Relaxed surfaces of UHf3C4 (R-3m)

Miller indices refer to the conventional cell with roughly a = 3.3 Å, c = 33.2 Å. A slab's termination, or an adsorbate's site, needn't be the most stable one. Unless it was free, the lattice is the bulk crystal's, which may come from another functional.

A (01-15) slab (24 C, 18 Hf and 6 U atoms), relaxed in RPBE with the first 20 atoms held:
48
Lattice="3.3505 0 0 0 24.1844 0 0 0 23.0829" pbc="T T F"
Hf 0 5.757 10.054
Hf 1.675 17.849 10.054
C 1.675 4.062 10.369
C 0 16.154 10.369
U 0 2.321 10.665
U 1.675 14.413 10.665
C 1.675 0.58 10.961
C 0 12.672 10.961
Hf 1.675 10.977 11.276
Hf 0 23.069 11.276
C 0 9.413 11.649
C 1.675 21.505 11.649
Hf 1.675 7.787 11.995
Hf 0 19.879 11.995
C 0 6.161 12.341
C 1.675 18.253 12.341
Hf 1.675 4.597 12.713
Hf 0 16.689 12.713
C 0 2.901 13.029
C 1.675 14.993 13.029
U 1.675 3.472 7.871
C 0 4.739 7.922
U 0 15.564 7.871
C 1.675 16.831 7.922
C 0 1.795 8.357
C 1.675 13.887 8.357
Hf 1.675 0.038 8.778
Hf 0 12.13 8.778
C 1.675 10.583 8.988
C 0 22.676 8.988
Hf 0 8.946 9.458
Hf 1.675 21.038 9.458
C 1.675 7.37 9.737
C 0 19.462 9.737
U 1.675 1.065 13.421
U 0 13.157 13.421
C 1.675 11.497 13.603
C 0 23.589 13.603
Hf 0 9.808 13.834
Hf 1.675 21.9 13.834
C 1.675 8.275 14.286
C 0 20.367 14.286
Hf 0 6.689 14.516
Hf 1.675 18.781 14.516
C 1.675 5.023 15.027
C 0 17.115 15.027
Hf 0 3.59 15.163
Hf 1.675 15.683 15.163

A (01-15) slab (24 C, 18 Hf and 6 U atoms), relaxed in RPBE with the first 26 atoms held:
48
Lattice="3.3505 0 0 0 24.1844 0 0 0 23.0829" pbc="T T F"
U 1.675 3.472 6.621
U 0 15.564 6.621
C 0 4.739 6.672
C 1.675 16.831 6.672
C 0 1.795 7.107
C 1.675 13.887 7.107
Hf 1.675 0.038 7.528
Hf 0 12.13 7.528
C 1.675 10.583 7.738
C 0 22.676 7.738
Hf 0 8.946 8.208
Hf 1.675 21.038 8.208
C 1.675 7.37 8.487
C 0 19.462 8.487
Hf 0 5.757 8.804
Hf 1.675 17.849 8.804
C 1.675 4.062 9.119
C 0 16.154 9.119
U 0 2.321 9.415
U 1.675 14.413 9.415
C 1.675 0.58 9.711
C 0 12.672 9.711
Hf 1.675 10.977 10.026
Hf 0 23.069 10.026
C 0 9.413 10.399
C 1.675 21.505 10.399
Hf 1.675 7.774 10.722
Hf 0 19.866 10.722
C 0 6.17 11.091
C 1.675 18.262 11.091
Hf 1.675 4.577 11.368
Hf 0 16.669 11.368
C 0 2.911 11.846
C 1.675 15.004 11.846
U 1.675 1.069 12.171
U 0 13.161 12.171
C 1.675 11.499 12.348
C 0 23.591 12.348
Hf 0 9.807 12.578
Hf 1.675 21.899 12.578
C 1.675 8.275 13.019
C 0 20.367 13.019
Hf 0 6.69 13.246
Hf 1.675 18.783 13.246
C 1.675 5.044 13.75
C 0 17.136 13.75
Hf 0 3.626 13.918
Hf 1.675 15.718 13.918

A (01-15) slab (24 C, 18 Hf and 6 U atoms), relaxed in RPBE with the first 26 atoms held:
48
Lattice="3.3505 0 0 0 24.1844 0 0 0 23.0829" pbc="T T F"
Hf 0 3.59 6.67
Hf 1.675 15.683 6.67
C 1.675 5.023 6.806
C 0 17.115 6.806
Hf 0 6.689 7.317
Hf 1.675 18.781 7.317
C 1.675 8.275 7.547
C 0 20.367 7.547
Hf 0 9.808 7.999
Hf 1.675 21.9 7.999
C 1.675 11.497 8.23
C 0 23.589 8.23
U 1.675 1.065 8.411
U 0 13.157 8.411
C 0 2.901 8.804
C 1.675 14.993 8.804
Hf 1.675 4.597 9.119
Hf 0 16.689 9.119
C 0 6.161 9.492
C 1.675 18.253 9.492
Hf 1.675 7.787 9.838
Hf 0 19.879 9.838
C 0 9.413 10.184
C 1.675 21.505 10.184
Hf 1.675 10.977 10.556
Hf 0 23.069 10.556
C 1.675 0.573 10.829
C 0 12.665 10.829
U 0 2.334 11.107
U 1.675 14.426 11.107
C 1.675 4.007 11.477
C 0 16.099 11.477
Hf 0 5.765 11.873
Hf 1.675 17.858 11.873
C 1.675 7.366 12.122
C 0 19.458 12.122
Hf 0 8.96 12.379
Hf 1.675 21.053 12.379
C 1.675 10.591 12.835
C 0 22.684 12.835
Hf 1.675 0.055 13.023
Hf 0 12.147 13.023
C 0 1.797 13.443
C 1.675 13.89 13.443
C 0 4.717 13.934
C 1.675 16.809 13.934
U 1.675 3.439 13.96
U 0 15.531 13.96

A (01-15) slab with N added as an adsorbate (48 C, 36 Hf, 1 N and 12 U atoms, net moment 2.1 μB), relaxed in RPBE with the first 52 atoms held:
97
Lattice="6.701 0 0 0 24.1844 0 0 0 23.0829" pbc="T T F"
U 1.675 3.472 6.621
U 5.026 3.472 6.621
U 0 15.564 6.621
U 3.35 15.564 6.621
C 0 4.739 6.672
C 3.35 4.739 6.672
C 1.675 16.831 6.672
C 5.026 16.831 6.672
C 0 1.795 7.107
C 3.35 1.795 7.107
C 1.675 13.887 7.107
C 5.026 13.887 7.107
Hf 1.675 0.038 7.528
Hf 5.026 0.038 7.528
Hf 0 12.13 7.528
Hf 3.35 12.13 7.528
C 1.675 10.583 7.738
C 5.026 10.583 7.738
C 0 22.676 7.738
C 3.35 22.676 7.738
Hf 0 8.946 8.208
Hf 3.35 8.946 8.208
Hf 1.675 21.038 8.208
Hf 5.026 21.038 8.208
C 1.675 7.37 8.487
C 5.026 7.37 8.487
C 0 19.462 8.487
C 3.35 19.462 8.487
Hf 0 5.757 8.804
Hf 3.35 5.757 8.804
Hf 1.675 17.849 8.804
Hf 5.026 17.849 8.804
C 1.675 4.062 9.119
C 5.026 4.062 9.119
C 0 16.154 9.119
C 3.35 16.154 9.119
U 0 2.321 9.415
U 3.35 2.321 9.415
U 1.675 14.413 9.415
U 5.026 14.413 9.415
C 1.675 0.58 9.711
C 5.026 0.58 9.711
C 0 12.672 9.711
C 3.35 12.672 9.711
Hf 1.675 10.977 10.026
Hf 5.026 10.977 10.026
Hf 0 23.069 10.026
Hf 3.35 23.069 10.026
C 0 9.413 10.399
C 3.35 9.413 10.399
C 1.675 21.505 10.399
C 5.026 21.505 10.399
Hf 1.675 7.778 10.721
Hf 5.026 7.774 10.723
Hf 0 19.863 10.722
Hf 3.351 19.863 10.722
C 3.351 6.164 11.088
C 6.7 6.164 11.088
C 1.675 18.259 11.09
C 5.026 18.26 11.09
Hf 1.675 4.597 11.343
Hf 5.026 4.571 11.401
Hf 0 16.666 11.369
Hf 3.351 16.666 11.369
C 3.354 2.886 11.821
C 6.697 2.886 11.821
C 1.675 14.999 11.846
C 5.026 14.999 11.846
U 5.026 1.055 12.155
U 0 13.16 12.169
U 3.351 13.16 12.169
U 1.675 1.093 12.322
C 1.675 11.506 12.349
C 3.372 23.582 12.346
C 6.679 23.582 12.346
C 5.026 11.504 12.353
Hf 0 9.801 12.581
Hf 3.351 9.801 12.581
Hf 1.675 21.89 12.577
Hf 5.026 21.893 12.577
C 1.675 8.283 13.016
C 5.026 8.281 13.016
C 0.002 20.362 13.018
C 3.348 20.362 13.018
Hf 1.675 18.778 13.246
Hf 5.026 18.777 13.247
Hf 3.355 6.673 13.251
Hf 6.696 6.673 13.251
C 5.026 5.048 13.731
C 1.675 5.09 13.706
C 0 17.131 13.749
C 3.351 17.131 13.749
Hf 0.097 3.575 13.934
Hf 3.253 3.575 13.934
Hf 1.675 15.713 13.918
Hf 5.026 15.713 13.918
N 1.675 2.158 14.159

A (01-15) slab with N added as an adsorbate (48 C, 36 Hf, 1 N and 12 U atoms, net moment 0.5 μB), relaxed in RPBE with the first 52 atoms held:
97
Lattice="6.701 0 0 0 24.1844 0 0 0 23.0829" pbc="T T F"
Hf 0 3.59 6.67
Hf 3.35 3.59 6.67
Hf 1.675 15.683 6.67
Hf 5.026 15.683 6.67
C 1.675 5.023 6.806
C 5.026 5.023 6.806
C 0 17.115 6.806
C 3.35 17.115 6.806
Hf 0 6.689 7.317
Hf 3.35 6.689 7.317
Hf 1.675 18.781 7.317
Hf 5.026 18.781 7.317
C 1.675 8.275 7.547
C 5.026 8.275 7.547
C 0 20.367 7.547
C 3.35 20.367 7.547
Hf 0 9.808 7.999
Hf 3.35 9.808 7.999
Hf 1.675 21.9 7.999
Hf 5.026 21.9 7.999
C 1.675 11.497 8.23
C 5.026 11.497 8.23
C 0 23.589 8.23
C 3.35 23.589 8.23
U 1.675 1.065 8.411
U 5.026 1.065 8.411
U 0 13.157 8.411
U 3.35 13.157 8.411
C 0 2.901 8.804
C 3.35 2.901 8.804
C 1.675 14.993 8.804
C 5.026 14.993 8.804
Hf 1.675 4.597 9.119
Hf 5.026 4.597 9.119
Hf 0 16.689 9.119
Hf 3.35 16.689 9.119
C 0 6.161 9.492
C 3.35 6.161 9.492
C 1.675 18.253 9.492
C 5.026 18.253 9.492
Hf 1.675 7.787 9.838
Hf 5.026 7.787 9.838
Hf 0 19.879 9.838
Hf 3.35 19.879 9.838
C 0 9.413 10.184
C 3.35 9.413 10.184
C 1.675 21.505 10.184
C 5.026 21.505 10.184
Hf 1.675 10.977 10.556
Hf 5.026 10.977 10.556
Hf 0 23.069 10.556
Hf 3.35 23.069 10.556
C 1.676 0.569 10.832
C 5.027 0.569 10.831
C 6.67 12.654 10.804
C 3.327 12.69 10.897
U 0 2.327 11.106
U 3.351 2.328 11.106
U 4.996 14.411 11.167
U 1.627 14.456 11.207
C 3.371 16.251 11.309
C 0.034 16.222 11.37
C 1.674 3.986 11.472
C 5.024 3.986 11.472
Hf 1.706 17.933 11.706
Hf 3.346 5.755 11.87
Hf 6.698 5.752 11.867
Hf 5.085 17.839 11.915
C 1.665 7.324 12.108
C 5.02 7.322 12.103
C 0.025 19.446 12.132
C 3.369 19.454 12.15
Hf 3.342 8.941 12.377
Hf 6.7 8.928 12.373
Hf 1.681 21.057 12.381
Hf 5.028 21.052 12.382
C 2.909 16.054 12.649
C 1.662 10.472 12.771
C 0.005 22.681 12.839
C 3.358 22.679 12.84
C 4.971 10.511 12.859
Hf 1.678 0.049 13.025
Hf 5.029 0.048 13.024
Hf 6.668 12.043 13.043
Hf 3.35 12.096 13.108
C 0.001 1.79 13.448
C 3.351 1.79 13.446
C 5.11 13.802 13.422
U 0.496 15.334 13.466
C 3.348 4.703 13.933
C 6.699 4.702 13.932
U 1.674 3.428 13.963
U 5.024 3.427 13.963
C 1.469 13.231 14.048
C 5.552 16.593 14.114
U 3.962 15.337 14.57
N 2.4 13.911 14.709
